Relaxed structures from a DFT study of interstitial B at the perfect screw dislocation in Si (Fd-3m)

They can include metastable forms and reference structures, such as a clean host or a free molecule. Learned potentials proposed many of the starting structures, and made any amorphous part.

The defect in the dipole's cell (BSi576, charge -1), relaxed in r2SCAN:
577
Lattice="20.3435 -18.8596 1.9249 19.8426 18.8596 -1.9245 0 0 15.3992" pbc="T T T"
Si 28.89 9.808 -0.965
Si 13.272 8.989 -0.709
Si 26.658 9.056 -0.748
Si 13.277 6.627 -0.636
Si 15.496 9.782 -0.558
Si 24.403 13.009 -0.58
Si 17.765 5.879 -0.463
Si 24.454 5.895 -0.548
Si 19.985 6.681 -0.455
Si 19.969 9.039 -0.496
Si 22.192 9.84 -0.54
Si 15.486 12.141 -0.529
Si 22.18 12.2 -0.485
Si 17.708 12.937 -0.447
Si 17.8 3.524 -0.323
Si 17.682 15.292 -0.317
Si 19.898 16.102 -0.291
Si 13.579 -0.453 0.048
Si 32.471 0.344 -0.011
Si 15.745 0.367 -0.029
Si 39.07 0.387 0.013
Si 19.853 18.455 -0.039
Si 26.711 -0.395 0.057
Si 5.594 0.436 0.081
Si 24.641 -3.519 0.405
Si 13.504 -2.812 0.358
Si 5.487 2.78 0.358
Si 34.533 3.487 0.39
Si 28.799 0.535 0.464
Si 32.316 2.677 0.517
Si 11.318 -3.703 0.641
Si 26.864 -2.719 0.555
Si 7.721 3.5 0.608
Si 11.303 -6.022 0.715
Si 7.713 5.873 0.704
Si 29.146 -6.69 0.847
Si 30.013 6.672 0.836
Si 30.018 9.029 0.916
Si 9.051 -6.692 1.038
Si 9.925 9.004 0.971
Si 9.928 6.642 1.05
Si 31.365 -5.919 1.177
Si 27.768 3.663 1.186
Si 27.766 5.988 1.151
Si 12.159 9.754 1.19
Si 25.542 9.85 1.22
Si 31.353 -3.555 1.252
Si 12.213 2.676 1.349
Si 14.408 5.857 1.341
Si 25.539 12.213 1.291
Si 6.755 -2.667 1.378
Si 16.634 6.651 1.438
Si 23.333 6.691 1.388
Si 16.617 9.009 1.387
Si 23.319 9.053 1.363
Si 18.841 9.807 1.431
Si 14.373 12.909 1.396
Si 4.533 -3.488 1.5
Si 33.578 -2.8 1.534
Si 25.584 2.782 1.526
Si 14.432 3.495 1.491
Si 21.109 5.898 1.475
Si 18.823 12.164 1.477
Si 21.045 12.964 1.465
Si 10.293 -0.549 1.605
Si 18.924 2.736 1.637
Si 21.138 3.54 1.608
Si 21.01 15.319 1.61
Si 33.561 -0.455 1.874
Si 23.35 -0.387 1.932
Si 2.198 0.412 1.91
Si 12.416 0.353 1.885
Si 19.003 0.386 1.902
Si 25.516 0.425 1.864
Si 35.758 0.365 1.936
Si 16.793 -0.427 1.954
Si 6.673 -0.344 2.029
Si 19.164 -16.119 2.18
Si 21.373 -15.307 2.202
Si 21.276 -3.543 2.213
Si 16.828 -2.781 2.188
Si 21.35 -12.952 2.332
Si 19.085 -6.699 2.339
Si 14.617 -3.586 2.29
Si 23.486 -2.732 2.26
Si 35.668 2.712 2.262
Si 4.363 3.568 2.284
Si 16.886 -12.213 2.373
Si 23.568 -12.153 2.408
Si 16.875 -9.857 2.423
Si 23.565 -9.796 2.441
Si 19.096 -9.055 2.381
Si 14.628 -5.941 2.419
Si 21.303 -5.897 2.35
Si 14.664 -13.013 2.462
Si 25.789 -6.637 2.516
Si 10.154 -2.774 2.509
Si 31.158 3.502 2.547
Si 12.41 -9.086 2.62
Si 25.785 -8.992 2.579
Si 12.413 -6.739 2.628
Si 28.039 -3.505 2.582
Si 28.025 -5.873 2.705
Si 8.817 2.86 2.656
Si 31.151 5.862 2.69
Si 8.711 0.555 2.932
Si 28.778 0.592 2.901
Si 28.89 9.835 2.892
Si 7.93 -5.869 3.03
Si 11.063 5.839 3.042
Si 32.505 -6.759 3.104
Si 28.903 2.906 3.067
Si 26.655 6.737 3.12
Si 26.655 9.087 3.125
Si 7.943 -3.5 3.151
Si 30.255 -2.781 3.179
Si 11.067 3.475 3.182
Si 13.284 6.636 3.233
Si 13.271 8.999 3.171
Si 24.442 5.927 3.319
Si 15.498 9.784 3.302
Si 22.193 9.828 3.307
Si 15.48 12.141 3.341
Si 24.402 12.995 3.259
Si 24.459 3.571 3.443
Si 17.762 5.871 3.387
Si 19.984 6.672 3.394
Si 19.968 9.03 3.353
Si 22.181 12.188 3.361
Si 17.701 12.941 3.415
Si 34.701 -3.596 3.451
Si 3.38 -2.722 3.485
Si 15.574 2.705 3.477
Si 17.794 3.513 3.529
Si 36.914 -2.787 3.557
Si 22.249 2.767 3.56
Si 17.664 15.298 3.558
Si 19.883 16.103 3.574
Si 3.235 -0.383 3.828
Si 36.901 -0.434 3.81
Si 26.758 -0.34 3.761
Si 15.627 0.362 3.836
Si 22.293 0.417 3.837
Si 39.098 0.382 3.85
Si 13.397 -0.456 3.934
Si 20.107 -0.402 3.863
Si 5.403 0.429 3.903
Si 32.538 0.372 3.865
Si 19.821 18.452 3.853
Si 22.496 -16.097 4.101
Si 18.04 -15.341 4.139
Si 17.948 -3.567 4.126
Si 20.158 -2.755 4.105
Si 30.427 -0.563 4.063
Si 24.633 -3.495 4.243
Si 13.492 -2.8 4.21
Si 5.473 2.787 4.209
Si 34.532 3.496 4.245
Si 18.012 -12.985 4.275
Si 24.688 -12.938 4.335
Si 20.23 -12.18 4.267
Si 20.22 -9.823 4.307
Si 15.752 -6.723 4.331
Si 22.434 -6.663 4.299
Si 17.969 -5.922 4.256
Si 13.54 -12.233 4.431
Si 15.756 -9.079 4.363
Si 22.442 -9.022 4.35
Si 24.657 -5.858 4.395
Si 26.851 -2.675 4.36
Si 32.312 2.697 4.373
Si 26.911 -12.16 4.506
Si 13.538 -9.881 4.498
Si 26.909 -9.806 4.519
Si 11.258 -3.522 4.458
Si 7.659 3.676 4.494
Si 11.263 -5.895 4.552
Si 7.67 5.993 4.568
Si 29.141 -6.697 4.69
Si 30.02 6.671 4.678
Si 29.138 -9.055 4.764
Si 9.927 9.008 4.816
Si 30.019 9.03 4.758
Si 9.047 -6.663 4.898
Si 9.925 6.654 4.892
Si 31.39 -6.022 5.006
Si 27.787 5.949 5.005
Si 31.395 -3.702 5.064
Si 27.787 3.601 5.059
Si 12.146 9.789 5.069
Si 25.529 9.875 5.079
Si 25.526 12.227 5.15
Si 6.766 -2.7 5.197
Si 12.222 2.647 5.229
Si 14.411 5.836 5.197
Si 16.622 9.002 5.24
Si 23.314 9.06 5.222
Si 4.542 -3.507 5.337
Si 21.106 5.903 5.333
Si 16.635 6.642 5.291
Si 23.325 6.7 5.256
Si 18.846 9.804 5.28
Si 18.832 12.162 5.325
Si 14.353 12.924 5.261
Si 21.056 12.966 5.313
Si 33.579 -2.812 5.379
Si 25.586 2.794 5.373
Si 14.441 3.473 5.35
Si 8.693 0.527 5.454
Si 18.925 2.738 5.491
Si 21.139 3.547 5.472
Si 21.027 15.324 5.455
Si 33.667 -0.454 5.713
Si 6.572 -0.376 5.735
Si 25.664 0.444 5.681
Si 16.804 -0.427 5.77
Si 23.452 -0.372 5.773
Si 2.187 0.407 5.817
Si 19.002 0.387 5.752
Si 35.831 0.36 5.781
Si 12.312 0.324 5.879
Si 19.169 -16.126 6.026
Si 21.379 -15.318 6.048
Si 16.83 -2.779 6.03
Si 14.619 -3.588 6.135
Si 21.282 -3.533 6.062
Si 23.495 -2.72 6.109
Si 35.678 2.703 6.103
Si 4.356 3.563 6.14
Si 21.353 -12.962 6.18
Si 16.886 -12.208 6.223
Si 19.097 -9.051 6.232
Si 19.088 -6.694 6.191
Si 21.307 -5.89 6.199
Si 14.665 -13.007 6.319
Si 23.571 -12.163 6.257
Si 16.877 -9.852 6.273
Si 23.561 -9.807 6.289
Si 14.632 -5.942 6.26
Si 12.408 -9.079 6.44
Si 25.787 -9.029 6.42
Si 12.408 -6.723 6.429
Si 25.778 -6.668 6.355
Si 27.986 -3.52 6.391
Si 8.825 2.75 6.362
Si 31.146 3.509 6.404
Si 28 -5.886 6.541
Si 10.162 -2.881 6.504
Si 30.413 -0.599 6.51
Si 31.145 5.873 6.541
Si 28.89 9.822 6.74
Si 10.274 -0.577 6.782
Si 7.914 -5.861 6.891
Si 30.223 -2.884 6.891
Si 11.044 5.842 6.886
Si 32.47 -6.71 7.012
Si 7.913 -3.497 7.032
Si 28.906 2.871 6.96
Si 11.034 3.475 7.005
Si 26.655 6.743 6.954
Si 13.272 8.981 7.012
Si 26.653 9.087 6.963
Si 13.277 6.621 7.075
Si 15.495 9.781 7.148
Si 24.407 13.009 7.123
Si 17.768 5.877 7.241
Si 24.451 5.918 7.173
Si 19.972 9.038 7.207
Si 22.195 9.84 7.164
Si 15.483 12.141 7.184
Si 22.184 12.199 7.216
Si 34.649 -3.58 7.333
Si 3.404 -2.724 7.325
Si 15.591 2.709 7.337
Si 24.49 3.558 7.317
Si 19.988 6.681 7.251
Si 17.706 12.937 7.258
Si 36.872 -2.781 7.431
Si 22.272 2.763 7.415
Si 17.804 3.523 7.385
Si 17.675 15.293 7.394
Si 19.893 16.102 7.413
Si 32.38 0.313 7.572
Si 28.803 0.616 7.601
Si 3.368 -0.381 7.686
Si 20.131 -0.398 7.715
Si 26.691 -0.387 7.698
Si 36.824 -0.432 7.722
Si 15.748 0.367 7.679
Si 22.355 0.413 7.69
Si 39.028 0.376 7.729
Si 19.837 18.454 7.665
Si 13.581 -0.45 7.752
Si 5.594 0.435 7.783
Si 22.487 -16.099 7.963
Si 18.043 -15.341 7.983
Si 17.949 -3.559 7.976
Si 20.163 -2.752 7.957
Si 18.012 -12.987 8.122
Si 20.229 -12.185 8.112
Si 22.427 -6.673 8.146
Si 17.967 -5.916 8.107
Si 24.624 -3.517 8.085
Si 13.506 -2.808 8.06
Si 5.487 2.78 8.058
Si 34.525 3.473 8.079
Si 24.686 -12.943 8.194
Si 20.217 -9.829 8.154
Si 15.754 -9.075 8.213
Si 22.437 -9.031 8.197
Si 15.748 -6.718 8.182
Si 24.647 -5.88 8.237
Si 26.842 -2.732 8.227
Si 32.307 2.649 8.186
Si 13.533 -12.215 8.281
Si 13.526 -9.853 8.344
Si 11.32 -3.698 8.342
Si 7.72 3.503 8.308
Si 26.902 -12.145 8.403
Si 26.9 -9.798 8.395
Si 11.306 -6.016 8.416
Si 7.711 5.877 8.403
Si 29.125 -6.706 8.529
Si 30.027 6.681 8.537
Si 29.139 -9.061 8.608
Si 30.025 9.037 8.615
Si 9.053 -6.681 8.741
Si 9.926 6.649 8.748
Si 9.92 9.012 8.668
Si 31.311 -5.863 8.882
Si 27.805 3.692 8.933
Si 27.778 6.009 8.853
Si 12.144 9.789 8.889
Si 25.544 9.856 8.936
Si 31.221 -3.473 8.987
Si 14.41 5.851 9.044
Si 25.54 12.218 8.999
Si 6.759 -2.667 9.078
Si 12.211 2.678 9.05
Si 16.634 6.65 9.139
Si 23.333 6.701 9.106
Si 16.62 9.007 9.088
Si 23.32 9.06 9.071
Si 18.843 9.807 9.13
Si 14.353 12.932 9.092
Si 4.538 -3.489 9.2
Si 25.633 2.771 9.244
Si 14.431 3.491 9.193
Si 21.113 5.9 9.183
Si 18.828 12.163 9.175
Si 21.049 12.965 9.164
Si 33.483 -2.79 9.256
Si 10.292 -0.548 9.304
Si 18.934 2.736 9.343
Si 21.149 3.543 9.322
Si 21.017 15.32 9.306
Si 33.353 -0.45 9.596
Si 2.188 0.411 9.611
Si 12.412 0.355 9.585
Si 19.012 0.386 9.619
Si 25.709 0.406 9.643
Si 16.8 -0.427 9.662
Si 23.479 -0.377 9.669
Si 6.677 -0.343 9.729
Si 35.614 0.358 9.651
Si 19.15 -16.13 9.882
Si 21.361 -15.32 9.901
Si 21.287 -3.538 9.912
Si 16.836 -2.781 9.888
Si 29.014 0.623 9.938
Si 21.336 -12.968 10.032
Si 19.088 -6.699 10.038
Si 14.623 -3.585 9.99
Si 23.504 -2.735 9.966
Si 35.643 2.709 9.966
Si 4.36 3.567 9.985
Si 16.88 -12.22 10.07
Si 23.553 -12.175 10.106
Si 16.873 -9.861 10.121
Si 23.541 -9.825 10.139
Si 19.094 -9.058 10.08
Si 14.633 -5.939 10.118
Si 21.308 -5.897 10.05
Si 14.656 -13.022 10.158
Si 25.735 -6.696 10.21
Si 10.154 -2.772 10.21
Si 31.199 3.479 10.236
Si 12.416 -9.082 10.319
Si 25.754 -9.034 10.275
Si 12.417 -6.735 10.327
Si 27.913 -3.66 10.252
Si 27.962 -5.983 10.393
Si 8.817 2.864 10.355
Si 31.158 5.843 10.384
Si 8.713 0.559 10.632
Si 28.895 9.826 10.597
Si 7.932 -5.867 10.734
Si 11.06 5.848 10.741
Si 32.472 -6.709 10.8
Si 29.955 -2.642 10.829
Si 28.969 2.791 10.76
Si 26.673 6.713 10.84
Si 26.664 9.071 10.834
Si 7.944 -3.498 10.853
Si 11.065 3.482 10.882
Si 13.281 6.644 10.925
Si 13.268 9.01 10.855
Si 24.456 5.915 11.022
Si 15.495 9.791 10.994
Si 22.191 9.834 11.011
Si 15.479 12.149 11.024
Si 24.403 12.998 10.963
Si 17.761 5.871 11.086
Si 19.982 6.675 11.095
Si 19.968 9.032 11.053
Si 22.181 12.192 11.062
Si 17.702 12.945 11.105
Si 34.663 -3.569 11.153
Si 3.386 -2.721 11.182
B 29.13 -0.806 11.205
Si 15.573 2.702 11.175
Si 17.791 3.514 11.226
Si 24.494 3.557 11.154
Si 17.673 15.302 11.237
Si 36.888 -2.778 11.255
Si 22.277 2.758 11.264
Si 19.89 16.107 11.263
Si 27.02 -0.547 11.513
Si 3.24 -0.381 11.522
Si 36.842 -0.425 11.499
Si 15.618 0.359 11.533
Si 22.353 0.407 11.546
Si 39.058 0.383 11.54
Si 19.826 18.458 11.529
Si 13.391 -0.458 11.632
Si 20.146 -0.402 11.564
Si 5.407 0.432 11.599
Si 32.392 0.418 11.683
Si 22.492 -16.099 11.801
Si 18.02 -15.353 11.836
Si 17.957 -3.566 11.827
Si 20.17 -2.755 11.809
Si 13.491 -2.802 11.908
Si 5.475 2.79 11.909
Si 34.549 3.542 11.946
Si 17.998 -12.995 11.976
Si 24.686 -12.94 12.035
Si 20.218 -12.194 11.966
Si 20.207 -9.838 12.009
Si 15.756 -6.723 12.03
Si 22.413 -6.692 12.003
Si 17.974 -5.922 11.957
Si 24.579 -3.563 11.96
Si 13.543 -12.238 12.133
Si 15.758 -9.08 12.062
Si 22.426 -9.046 12.051
Si 24.631 -5.91 12.102
Si 26.798 -2.843 12.088
Si 32.349 2.734 12.094
Si 26.91 -12.158 12.207
Si 13.539 -9.885 12.196
Si 26.906 -9.804 12.22
Si 11.258 -3.524 12.157
Si 7.661 3.681 12.195
Si 11.264 -5.899 12.253
Si 7.672 5.999 12.269
Si 29.132 -6.692 12.388
Si 30.023 6.632 12.385
Si 29.139 -9.048 12.466
Si 30.196 0.297 12.494
Si 9.927 9.024 12.518
Si 30.019 8.999 12.457
Si 9.049 -6.67 12.6
Si 9.925 6.666 12.594
Si 31.35 -5.89 12.67
Si 31.298 -3.524 12.692
Si 27.807 5.845 12.702
Si 12.144 9.817 12.74
Si 27.841 3.455 12.804
Si 25.532 9.867 12.78
Si 6.768 -2.698 12.898
Si 12.22 2.648 12.926
Si 14.409 5.839 12.888
Si 23.326 6.697 12.949
Si 16.62 9.006 12.933
Si 23.314 9.057 12.919
Si 25.527 12.222 12.851
Si 14.361 12.936 12.94
Si 4.544 -3.505 13.038
Si 14.438 3.474 13.044
Si 21.106 5.901 13.028
Si 16.632 6.646 12.986
Si 18.844 9.807 12.977
Si 18.831 12.165 13.018
Si 21.054 12.97 13.01
Si 33.533 -2.76 13.066
Si 25.621 2.719 13.063
Si 21.027 15.327 13.149
Si 8.693 0.528 13.153
Si 18.922 2.736 13.184
Si 21.137 3.544 13.16
Si 6.573 -0.375 13.433
Si 33.638 -0.412 13.441
Si 18.995 0.383 13.431
Si 25.81 0.359 13.365
Si 16.798 -0.431 13.459
Si 23.539 -0.394 13.468
Si 2.191 0.412 13.504
Si 35.813 0.376 13.489
Si 12.308 0.324 13.577
Si 19.158 -16.126 13.724
Si 21.371 -15.321 13.746
Si 16.827 -2.783 13.727
Si 14.616 -3.594 13.833
Si 21.282 -3.535 13.773
Si 23.496 -2.735 13.829
Si 35.678 2.721 13.804
Si 4.358 3.567 13.839
Si 21.349 -12.965 13.879
Si 16.895 -12.192 13.926
Si 19.1 -9.045 13.934
Si 19.091 -6.691 13.894
Si 21.308 -5.892 13.905
Si 14.68 -12.977 14.026
Si 23.569 -12.167 13.958
Si 16.883 -9.841 13.976
Si 23.559 -9.813 13.99
Si 14.629 -5.949 13.959
Si 12.404 -9.093 14.14
Si 25.786 -9.036 14.126
Si 12.405 -6.734 14.129
Si 25.778 -6.678 14.066
Si 27.99 -3.551 14.128
Si 8.827 2.751 14.061
Si 31.137 3.466 14.11
Si 10.161 -2.883 14.204
Si 28.006 -5.903 14.259
Si 31.141 5.837 14.258
Si 10.273 -0.578 14.482
Si 7.914 -5.864 14.591
Si 30.225 -2.873 14.641
Si 11.045 5.844 14.583
Si 26.666 6.701 14.631
Si 32.472 -6.675 14.653
Si 7.912 -3.499 14.731
Si 30.429 -0.562 14.677
Si 28.95 2.677 14.727
Si 11.036 3.476 14.704
Si 34.673 -3.568 14.982
Si 3.404 -2.721 15.023
Si 15.588 2.71 15.032
Si 24.478 3.531 14.977
Si 36.895 -2.775 15.105
Si 22.257 2.752 15.098
Si 22.328 0.398 15.331
Si 3.367 -0.378 15.379
Si 20.109 -0.406 15.385
Si 36.884 -0.425 15.386
Si 22.488 -16.095 15.66
Si 18.045 -15.334 15.686
Si 17.938 -3.563 15.676
Si 20.149 -2.756 15.656
Si 18.016 -12.98 15.823
Si 20.233 -12.18 15.813
Si 17.962 -5.919 15.807
Si 24.69 -12.938 15.894
Si 20.222 -9.825 15.856
Si 15.749 -9.078 15.915
Si 22.442 -9.026 15.899
Si 15.743 -6.722 15.883
Si 22.434 -6.67 15.851
Si 24.656 -5.876 15.947
Si 13.525 -12.222 15.987
Si 13.522 -9.861 16.047
Si 26.906 -12.14 16.106
Si 26.908 -9.792 16.1
Si 29.144 -9.049 16.321
